Relaxed structures: P4/mmm TiAlN2(001) [rock salt (100)] on R-3c GaF3(11-20)

9 cells of TiAlN2(001) on 2 of GaF3(11-20), with [100] along [1-100]; the film is strained by +0.2% and −4.6% in the plane and +2.0% along its normal. The learned potential PET-MAD placed the film on the substrate, for up to three pairs of terminations. DFT then relaxed up to 6 Å on each side of the interface, with the rest of the substrate held and the rest of the film rigid, and the same atoms of each slab alone.

The interface (27 Al, 96 F, 32 Ga, 54 N and 27 Ti atoms), relaxed in r2SCAN+rVV10:
236
Lattice="-4.4803 7.0631 0 -5.9298 -7.0631 0 0 0 46.08" pbc="T T F"
F -7.124 -0.737 7.017
F -1.919 -0.737 7.017
F -3.919 -2.847 7.143
F -3.194 4.216 7.143
F -7.596 1.771 7.847
F -2.391 1.771 7.847
Ga -7.773 -0.026 8.448
Ga -2.568 -0.026 8.448
Ga -3.019 -3.491 8.47
Ga -2.295 3.572 8.47
F -6.55 -3.912 9.193
F -9.434 0.397 9.189
F -4.229 0.397 9.189
F -5.825 3.151 9.193
F -7.974 -1.762 9.267
F -2.769 -1.762 9.267
F -6.746 0.489 9.919
F -1.541 0.489 9.919
F -4.016 -4.039 9.952
F -3.291 3.024 9.952
F -5.374 -1.769 10.178
F -4.649 5.294 10.178
Ga -5.597 -3.524 10.806
Ga -10.38 -0.011 10.809
Ga -5.175 -0.011 10.809
Ga -4.872 3.539 10.806
F -5.766 -5.298 11.422
F -5.041 1.766 11.422
F -7.181 -3.071 11.699
F -8.784 -0.455 11.686
F -3.579 -0.455 11.686
F -6.456 3.992 11.699
F -4.571 -3.073 12.343
F -6.204 -0.471 12.341
F -0.999 -0.471 12.341
F -3.847 3.99 12.343
F -7.626 1.767 12.596
F -2.421 1.767 12.596
Ga -2.965 -3.532 13.241
Ga -7.808 0 13.241
Ga -2.603 0 13.241
Ga -2.24 3.532 13.241
F -7.989 -1.766 13.898
F -2.784 -1.766 13.898
F -6.564 -4.012 14.119
F -9.414 0.481 14.119
F -4.209 0.481 14.119
F -5.839 3.051 14.119
F -3.961 -4.012 14.777
F -6.811 0.481 14.777
F -1.606 0.481 14.777
F -3.237 3.051 14.777
F -5.386 -1.766 14.998
F -4.662 5.297 14.998
Ga -5.567 -3.532 15.655
Ga -5.205 0 15.655
Ga 0 0 15.655
Ga -4.843 3.532 15.655
F -5.749 -5.297 16.313
F -5.024 1.766 16.313
F -7.174 -3.051 16.534
F -8.804 -0.481 16.534
F -3.599 -0.481 16.534
F -6.449 4.012 16.534
F -4.571 -3.051 17.191
F -6.201 -0.481 17.191
F -0.996 -0.481 17.191
F -3.846 4.012 17.191
F -7.626 1.766 17.412
F -2.421 1.766 17.412
Ga -2.965 -3.532 18.07
Ga -7.808 0 18.07
Ga -2.603 0 18.07
Ga -2.24 3.532 18.07
F -7.989 -1.766 18.727
F -2.784 -1.766 18.727
F -6.564 -4.012 18.948
F -9.414 0.481 18.948
F -4.209 0.481 18.948
F -5.839 3.051 18.948
F -3.961 -4.012 19.606
F -6.811 0.481 19.606
F -1.606 0.481 19.606
F -3.237 3.051 19.606
F -5.386 -1.766 19.827
F -4.662 5.297 19.827
Ga -5.567 -3.532 20.484
Ga -5.205 0 20.484
Ga 0 0 20.484
Ga -4.843 3.532 20.484
F -5.741 -5.303 21.136
F -5.029 1.771 21.132
F -7.146 -3.072 21.409
F -8.845 -0.49 21.4
F -3.627 -0.461 21.41
F -6.409 4.022 21.399
F -4.518 -3.09 22.002
F -1.006 -0.465 21.992
F -6.258 -0.442 22
F -3.835 3.995 21.992
F -2.422 1.769 22.23
F -7.627 1.766 22.274
Ga -7.892 0.008 22.923
Ga -2.565 0.014 22.901
Ga -7.362 3.525 22.922
Ga -2.276 3.521 22.902
F -2.819 -1.746 23.549
F -7.947 -1.783 23.551
F -6.626 -4.112 23.84
F -4.144 0.583 23.842
F -9.382 0.477 23.976
F -5.878 3.056 23.98
F -4.662 5.293 24.146
F -3.975 -4.006 24.375
F -5.386 -1.766 24.35
F -6.797 0.476 24.373
F -1.653 0.478 24.461
F -3.191 3.057 24.461
Ga -5.53 -3.465 25.139
Ga -5.243 -0.066 25.138
Ga -4.726 3.846 25.421
Ga -4.599 6.744 25.419
F -5.324 -4.865 26.331
F -5.455 1.332 26.331
F -6.604 -2.611 26.361
F -4.174 -0.92 26.362
F -8.124 -0.258 26.377
F -7.138 3.788 26.377
Ti -4.666 5.296 27.922
Ti -8.117 -0.196 28.208
Ti -7.144 3.725 28.207
Ti -5.146 -4.903 28.418
Ti -6.636 -2.556 28.429
Ti -4.145 -0.978 28.43
Ti -5.635 1.369 28.418
N -7.138 -4.523 28.488
N -4.644 -2.95 28.505
N -8.652 -2.145 28.477
N -2.129 -1.389 28.478
N -6.137 -0.584 28.505
N -10.084 0.171 28.537
Ti -1.662 0.574 28.482
N -3.643 0.989 28.489
N -7.631 1.764 28.512
Ti -3.19 2.955 28.482
N -5.178 3.358 28.537
N -5.137 -4.909 30.543
Al -7.108 -4.507 30.537
Al -4.613 -2.945 30.512
N -6.637 -2.551 30.54
Al -8.654 -2.124 30.479
Al -2.127 -1.41 30.479
N -4.144 -0.983 30.54
Al -6.168 -0.589 30.512
Al -10.081 0.152 30.497
N -1.678 0.584 30.542
Al -3.673 0.974 30.537
N -5.644 1.374 30.543
Al -7.631 1.765 30.498
N -3.173 2.945 30.542
Al -5.18 3.377 30.497
N -8.114 -0.196 30.559
N -7.148 3.725 30.559
N -4.666 5.296 30.602
Ti -5.131 -4.906 32.652
N -7.119 -4.517 32.684
N -4.645 -2.948 32.688
Ti -6.631 -2.547 32.651
N -8.612 -2.158 32.704
N -2.169 -1.376 32.704
Ti -4.15 -0.987 32.651
N -6.136 -0.586 32.687
Ti -8.124 -0.204 32.671
N -10.103 0.197 32.7
Ti -1.677 0.576 32.654
N -3.662 0.983 32.683
Ti -5.65 1.372 32.652
N -7.631 1.764 32.695
Ti -3.174 2.954 32.654
N -5.158 3.332 32.7
Ti -7.138 3.733 32.671
Ti -4.666 5.296 32.684
N -5.134 -4.906 34.806
Al -7.118 -4.514 34.806
Al -4.644 -2.944 34.806
N -6.628 -2.552 34.806
Al -8.612 -2.159 34.806
Al -2.169 -1.374 34.806
N -4.153 -0.982 34.806
Al -6.137 -0.59 34.806
N -8.121 -0.197 34.806
Al -10.105 0.195 34.806
N -1.679 0.587 34.806
Al -3.663 0.98 34.806
N -5.647 1.372 34.806
Al -7.631 1.765 34.806
N -3.172 2.942 34.806
Al -5.156 3.334 34.806
N -7.14 3.727 34.806
N -4.666 5.296 34.806
Ti -5.135 -4.908 36.923
N -7.118 -4.515 36.922
N -4.644 -2.946 36.922
Ti -6.628 -2.553 36.923
N -8.611 -2.161 36.922
N -2.169 -1.376 36.922
Ti -4.154 -0.984 36.923
N -6.137 -0.591 36.922
Ti -8.121 -0.199 36.923
N -10.105 0.193 36.922
Ti -1.679 0.586 36.923
N -3.663 0.978 36.922
Ti -5.647 1.371 36.923
N -7.63 1.763 36.922
Ti -3.173 2.94 36.923
N -5.156 3.333 36.922
Ti -7.14 3.725 36.923
Ti -4.666 5.295 36.923
Al -7.119 -4.512 39.033
Al -4.645 -2.942 39.033
Al -8.613 -2.158 39.033
Al -2.17 -1.373 39.033
Al -6.138 -0.588 39.033
Al -10.106 0.197 39.033
Al -3.664 0.982 39.033
Al -7.632 1.766 39.033
Al -5.157 3.336 39.033
N -5.139 -4.908 39.119
N -6.633 -2.554 39.119
N -4.158 -0.984 39.119
N -8.126 -0.199 39.119
N -1.684 0.586 39.119
N -5.652 1.371 39.119
N -3.177 2.94 39.119
N -7.145 3.725 39.119
N -4.671 5.294 39.119

The strained slab of P4/mmm TiAlN2(001) [rock salt (100)] alone (27 Al, 54 N and 27 Ti atoms), relaxed in r2SCAN+rVV10:
108
Lattice="-4.4803 7.0631 0 -5.9298 -7.0631 0 0 0 24" pbc="T T F"
N -7.116 -4.512 6.632
N -4.642 -2.943 6.632
N -8.61 -2.158 6.632
N -2.167 -1.373 6.632
N -6.135 -0.588 6.632
N -10.103 0.196 6.632
N -3.661 0.981 6.632
N -7.629 1.766 6.632
N -5.154 3.336 6.632
Ti -5.132 -4.905 6.688
Ti -6.626 -2.55 6.688
Ti -4.151 -0.981 6.688
Ti -8.119 -0.196 6.688
Ti -1.677 0.589 6.688
Ti -5.645 1.373 6.688
Ti -3.17 2.943 6.688
Ti -7.138 3.728 6.688
Ti -4.664 5.298 6.688
N -5.132 -4.905 8.747
N -6.626 -2.55 8.747
N -4.151 -0.981 8.747
N -8.119 -0.196 8.747
N -1.677 0.589 8.747
N -5.645 1.374 8.747
N -3.17 2.943 8.747
N -7.138 3.728 8.747
N -4.664 5.298 8.747
Al -7.116 -4.512 8.758
Al -4.642 -2.943 8.758
Al -8.61 -2.158 8.758
Al -2.167 -1.373 8.758
Al -6.135 -0.588 8.758
Al -10.103 0.196 8.758
Al -3.661 0.981 8.758
Al -7.629 1.766 8.758
Al -5.154 3.336 8.758
Ti -5.132 -4.905 10.879
N -7.116 -4.512 10.877
N -4.641 -2.943 10.877
Ti -6.625 -2.55 10.88
N -8.609 -2.158 10.877
N -2.167 -1.373 10.876
Ti -4.151 -0.981 10.88
N -6.135 -0.588 10.876
Ti -8.119 -0.196 10.88
N -10.103 0.196 10.877
Ti -1.677 0.589 10.88
N -3.66 0.981 10.877
Ti -5.644 1.374 10.88
N -7.628 1.766 10.877
Ti -3.17 2.943 10.88
N -5.154 3.336 10.877
Ti -7.138 3.728 10.88
Ti -4.663 5.298 10.88
N -5.132 -4.904 13.007
Al -7.116 -4.512 13.007
Al -4.641 -2.942 13.007
N -6.625 -2.55 13.007
Al -8.609 -2.158 13.007
Al -2.167 -1.373 13.007
N -4.151 -0.98 13.007
Al -6.135 -0.588 13.007
N -8.119 -0.196 13.007
Al -10.103 0.197 13.007
N -1.676 0.589 13.007
Al -3.66 0.981 13.007
N -5.644 1.374 13.007
Al -7.628 1.766 13.007
N -3.17 2.943 13.007
Al -5.154 3.336 13.007
N -7.138 3.728 13.007
N -4.663 5.298 13.007
Ti -5.132 -4.906 15.125
N -7.116 -4.514 15.123
N -4.641 -2.944 15.123
Ti -6.626 -2.552 15.125
N -8.609 -2.159 15.123
N -2.167 -1.375 15.123
Ti -4.151 -0.982 15.125
N -6.135 -0.59 15.123
Ti -8.119 -0.197 15.125
N -10.102 0.195 15.123
Ti -1.677 0.587 15.125
N -3.66 0.98 15.123
Ti -5.645 1.372 15.125
N -7.628 1.765 15.123
Ti -3.17 2.942 15.125
N -5.154 3.334 15.123
Ti -7.138 3.727 15.125
Ti -4.664 5.296 15.125
Al -7.117 -4.51 17.235
Al -4.642 -2.941 17.235
Al -8.61 -2.156 17.235
Al -2.168 -1.371 17.235
Al -6.136 -0.586 17.235
Al -10.104 0.198 17.235
Al -3.661 0.983 17.235
Al -7.629 1.768 17.235
Al -5.155 3.338 17.235
N -5.137 -4.906 17.32
N -6.63 -2.552 17.32
N -4.156 -0.982 17.32
N -8.124 -0.198 17.32
N -1.681 0.587 17.32
N -5.649 1.372 17.32
N -3.175 2.942 17.32
N -7.143 3.726 17.32
N -4.668 5.296 17.32

The interface (27 Al, 96 F, 32 Ga, 54 N and 27 Ti atoms), relaxed in r2SCAN+rVV10:
236
Lattice="-4.4803 7.0631 0 -5.9298 -7.0631 0 0 0 46.08" pbc="T T F"
F -7.124 -0.737 7.087
F -1.919 -0.737 7.087
F -3.919 -2.847 7.213
F -3.194 4.216 7.213
F -7.596 1.771 7.917
F -2.391 1.771 7.917
Ga -3.019 -3.491 8.54
Ga -7.773 -0.026 8.519
Ga -2.568 -0.026 8.519
Ga -2.295 3.572 8.54
F -6.55 -3.912 9.264
F -7.974 -1.762 9.337
F -2.769 -1.762 9.337
F -9.434 0.397 9.259
F -4.229 0.397 9.259
F -5.825 3.151 9.264
F -4.016 -4.039 10.022
F -6.746 0.489 9.989
F -1.541 0.489 9.989
F -3.291 3.024 10.022
F -5.374 -1.769 10.249
F -4.649 5.294 10.249
Ga -5.597 -3.524 10.877
Ga -10.38 -0.011 10.879
Ga -5.175 -0.011 10.879
Ga -4.872 3.539 10.877
F -5.766 -5.298 11.492
F -5.041 1.766 11.492
F -7.181 -3.071 11.77
F -8.784 -0.455 11.757
F -3.579 -0.455 11.757
F -6.456 3.992 11.77
F -4.571 -3.073 12.414
F -6.204 -0.471 12.411
F -0.999 -0.471 12.411
F -3.847 3.99 12.414
F -7.626 1.767 12.666
F -2.421 1.767 12.666
Ga -2.965 -3.532 13.311
Ga -7.808 0 13.311
Ga -2.603 0 13.311
Ga -2.24 3.532 13.311
F -7.989 -1.766 13.968
F -2.784 -1.766 13.968
F -6.564 -4.012 14.19
F -9.414 0.481 14.19
F -4.209 0.481 14.19
F -5.839 3.051 14.19
F -3.961 -4.012 14.847
F -6.811 0.481 14.847
F -1.606 0.481 14.847
F -3.237 3.051 14.847
F -5.386 -1.766 15.068
F -4.662 5.297 15.068
Ga -5.567 -3.532 15.726
Ga -5.205 0 15.726
Ga 0 0 15.726
Ga -4.843 3.532 15.726
F -5.749 -5.297 16.383
F -5.024 1.766 16.383
F -7.174 -3.051 16.604
F -8.804 -0.481 16.604
F -3.599 -0.481 16.604
F -6.449 4.012 16.604
F -4.571 -3.051 17.262
F -6.201 -0.481 17.262
F -0.996 -0.481 17.262
F -3.846 4.012 17.262
F -7.626 1.766 17.483
F -2.421 1.766 17.483
Ga -2.965 -3.532 18.14
Ga -7.808 0 18.14
Ga -2.603 0 18.14
Ga -2.24 3.532 18.14
F -7.989 -1.766 18.798
F -2.784 -1.766 18.798
F -6.564 -4.012 19.019
F -9.414 0.481 19.019
F -4.209 0.481 19.019
F -5.839 3.051 19.019
F -3.961 -4.012 19.676
F -6.811 0.481 19.676
F -1.606 0.481 19.676
F -3.237 3.051 19.676
F -5.386 -1.766 19.897
F -4.662 5.297 19.897
Ga -5.567 -3.532 20.555
Ga -5.205 0 20.555
Ga 0 0 20.555
Ga -4.843 3.532 20.555
F -5.767 -5.282 21.204
F -5.025 1.768 21.196
F -7.192 -2.988 21.311
F -8.836 -0.456 21.448
F -3.662 -0.47 21.518
F -6.4 3.956 21.562
F -1.066 -0.445 22.048
F -4.573 -3.003 22.072
F -6.249 -0.424 22.075
F -3.838 3.997 22.084
F -2.471 1.771 22.269
F -7.715 1.821 22.354
Ga -8.094 -3.529 22.833
Ga -7.868 0.034 22.97
Ga -2.663 0.045 23.042
Ga -3.015 -3.517 23.055
F -7.989 -1.763 23.544
F -6.532 -3.912 23.746
F -2.727 -1.754 23.659
F -9.411 0.405 24.012
F -4.143 0.423 24.139
F -5.93 2.95 24.137
F -6.937 0.597 24.442
F -1.467 0.599 24.375
F -3.05 3.067 24.42
F -4.091 -3.796 24.547
F -4.636 5.2 24.571
Ga -5.662 -2.59 24.954
Ga -4.586 3.44 25.267
Ga -4.592 6.872 25.421
Ga -5.61 -0.155 25.623
F -6.911 -3.431 26.413
F -8.994 -1.059 26.423
F -5.62 -5.82 26.521
F -1.733 -0.468 26.504
F -3.88 2.148 26.478
F -4.318 -2.177 26.621
F -5.374 4.224 26.691
Al -7.066 -3.491 28.187
Al -8.629 -1.142 28.229
Al -6.089 0.411 28.174
Al -4.548 -1.971 28.338
Al -2.092 -0.368 28.267
Al -3.632 1.995 28.305
Al -5.575 -5.824 28.36
N -6.607 -1.544 28.515
N -4.056 0.024 28.538
N -8.079 0.807 28.541
N -1.649 1.621 28.543
N -3.146 3.96 28.541
Al -5.152 4.323 28.514
N -5.083 -3.909 28.612
N -5.643 2.334 28.61
N -4.627 6.319 28.627
N -2.607 -2.344 28.668
Al -7.592 2.752 28.658
Ti -6.598 -1.525 30.567
Ti -4.118 0.022 30.59
Ti -1.654 1.585 30.603
Ti -3.116 3.966 30.614
Ti -4.627 6.321 30.64
N -5.593 -5.849 30.748
Ti -5.135 -3.894 30.658
Ti -2.627 -2.288 30.678
N -4.62 -1.938 30.747
Ti -8.089 0.767 30.654
N -3.624 1.995 30.748
Ti -5.599 2.336 30.67
N -7.601 2.767 30.723
N -5.119 4.33 30.725
N -7.091 -3.503 30.791
N -8.579 -1.162 30.773
N -2.133 -0.353 30.793
N -6.101 0.406 30.797
Al -5.601 -5.859 32.813
Al -7.093 -3.5 32.808
Al -4.624 -1.929 32.808
Al -8.577 -1.156 32.817
Al -2.141 -0.356 32.82
Al -6.104 0.406 32.815
N -8.095 0.813 32.849
Al -3.625 1.987 32.805
Al -7.604 2.77 32.804
Al -5.118 4.344 32.806
N -5.098 -3.897 32.853
N -2.629 -2.333 32.855
N -6.598 -1.545 32.856
N -4.12 0.026 32.853
N -1.647 1.6 32.854
N -5.618 2.383 32.85
N -3.15 3.949 32.85
N -4.635 6.304 32.857
N -5.594 -5.86 34.974
Ti -5.104 -3.898 34.974
N -7.088 -3.505 34.974
Ti -2.629 -2.328 34.974
N -4.613 -1.936 34.974
Ti -6.597 -1.543 34.974
N -8.581 -1.151 34.974
N -2.139 -0.366 34.974
Ti -4.123 0.026 34.974
N -6.107 0.419 34.974
Ti -8.091 0.811 34.974
Ti -1.649 1.596 34.974
N -3.632 1.988 34.974
Ti -5.616 2.38 34.974
N -7.6 2.773 34.974
Ti -3.142 3.95 34.974
N -5.126 4.343 34.974
Ti -4.635 6.304 34.974
Al -5.595 -5.859 37.082
N -5.106 -3.898 37.083
Al -7.088 -3.505 37.082
N -2.631 -2.328 37.083
Al -4.614 -1.935 37.082
N -6.599 -1.544 37.083
Al -8.582 -1.15 37.082
Al -2.139 -0.365 37.082
N -4.125 0.026 37.083
Al -6.107 0.419 37.082
N -8.092 0.811 37.083
N -1.65 1.595 37.083
Al -3.633 1.989 37.082
N -5.618 2.38 37.083
Al -7.601 2.774 37.082
N -3.144 3.95 37.083
Al -5.126 4.343 37.082
N -4.637 6.304 37.083
Ti -5.106 -3.9 39.118
Ti -2.632 -2.33 39.118
Ti -6.6 -1.545 39.118
Ti -4.126 0.024 39.118
Ti -8.093 0.809 39.118
Ti -1.651 1.594 39.118
Ti -5.619 2.379 39.118
Ti -3.144 3.948 39.118
Ti -4.638 6.303 39.118
N -5.596 -5.861 39.185
N -7.09 -3.506 39.185
N -4.615 -1.937 39.185
N -8.583 -1.152 39.185
N -2.141 -0.367 39.185
N -6.109 0.417 39.185
N -3.634 1.987 39.185
N -7.602 2.772 39.185
N -5.128 4.341 39.185

The strained slab of P4/mmm TiAlN2(001) [rock salt (100)] alone (27 Al, 54 N and 27 Ti atoms), relaxed in r2SCAN+rVV10:
108
Lattice="-4.4803 7.0631 0 -5.9298 -7.0631 0 0 0 24" pbc="T T F"
N -5.192 -3.881 6.642
N -2.718 -2.312 6.642
N -6.686 -1.526 6.642
N -4.211 0.043 6.642
N -8.179 0.827 6.642
N -1.737 1.613 6.642
N -5.705 2.397 6.642
N -3.23 3.967 6.642
N -4.724 6.321 6.642
Al -5.682 -5.843 6.744
Al -7.176 -3.488 6.744
Al -4.702 -1.919 6.744
Al -8.67 -1.134 6.744
Al -2.227 -0.349 6.744
Al -6.195 0.435 6.744
Al -3.721 2.005 6.744
Al -7.689 2.79 6.744
Al -5.214 4.359 6.745
N -5.682 -5.843 8.835
Ti -5.192 -3.881 8.837
N -7.176 -3.489 8.835
Ti -2.717 -2.311 8.837
N -4.701 -1.919 8.835
Ti -6.685 -1.526 8.837
N -8.669 -1.134 8.835
N -2.227 -0.349 8.835
Ti -4.211 0.043 8.837
N -6.195 0.435 8.835
Ti -8.179 0.828 8.837
Ti -1.736 1.613 8.837
N -3.72 2.005 8.835
Ti -5.704 2.397 8.837
N -7.688 2.79 8.835
Ti -3.23 3.967 8.837
N -5.214 4.359 8.835
Ti -4.723 6.321 8.837
Al -5.682 -5.843 10.966
N -5.192 -3.881 10.979
Al -7.175 -3.489 10.966
N -2.717 -2.311 10.979
Al -4.701 -1.919 10.966
N -6.685 -1.526 10.979
Al -8.669 -1.134 10.966
Al -2.227 -0.349 10.966
N -4.21 0.043 10.979
Al -6.194 0.436 10.966
N -8.178 0.828 10.979
N -1.736 1.613 10.979
Al -3.72 2.005 10.966
N -5.704 2.397 10.979
Al -7.688 2.79 10.966
N -3.23 3.967 10.979
Al -5.213 4.359 10.966
N -4.723 6.321 10.979
N -5.682 -5.843 13.106
Ti -5.191 -3.881 13.106
N -7.175 -3.488 13.106
Ti -2.717 -2.311 13.106
N -4.701 -1.919 13.106
Ti -6.685 -1.526 13.106
N -8.669 -1.134 13.106
N -2.226 -0.349 13.106
Ti -4.21 0.043 13.106
N -6.194 0.436 13.106
Ti -8.178 0.828 13.106
Ti -1.736 1.613 13.106
N -3.72 2.005 13.106
Ti -5.704 2.398 13.106
N -7.688 2.79 13.106
Ti -3.229 3.967 13.106
N -5.213 4.36 13.106
Ti -4.723 6.322 13.106
Al -5.682 -5.842 15.214
N -5.193 -3.881 15.215
Al -7.175 -3.488 15.214
N -2.718 -2.311 15.215
Al -4.701 -1.918 15.214
N -6.686 -1.526 15.215
Al -8.669 -1.133 15.214
Al -2.227 -0.348 15.214
N -4.212 0.043 15.215
Al -6.194 0.436 15.214
N -8.18 0.828 15.215
N -1.738 1.613 15.215
Al -3.72 2.006 15.214
N -5.705 2.397 15.215
Al -7.688 2.791 15.214
N -3.231 3.967 15.215
Al -5.213 4.36 15.214
N -4.724 6.321 15.215
N -5.684 -5.844 17.317
Ti -5.194 -3.883 17.25
N -7.177 -3.489 17.317
Ti -2.719 -2.313 17.25
N -4.703 -1.92 17.317
Ti -6.687 -1.528 17.25
N -8.67 -1.135 17.317
N -2.228 -0.35 17.317
Ti -4.213 0.041 17.25
N -6.196 0.435 17.317
Ti -8.181 0.826 17.25
Ti -1.738 1.611 17.25
N -3.722 2.004 17.317
Ti -5.706 2.396 17.25
N -7.69 2.789 17.317
Ti -3.232 3.965 17.25
N -5.215 4.359 17.317
Ti -4.725 6.32 17.25
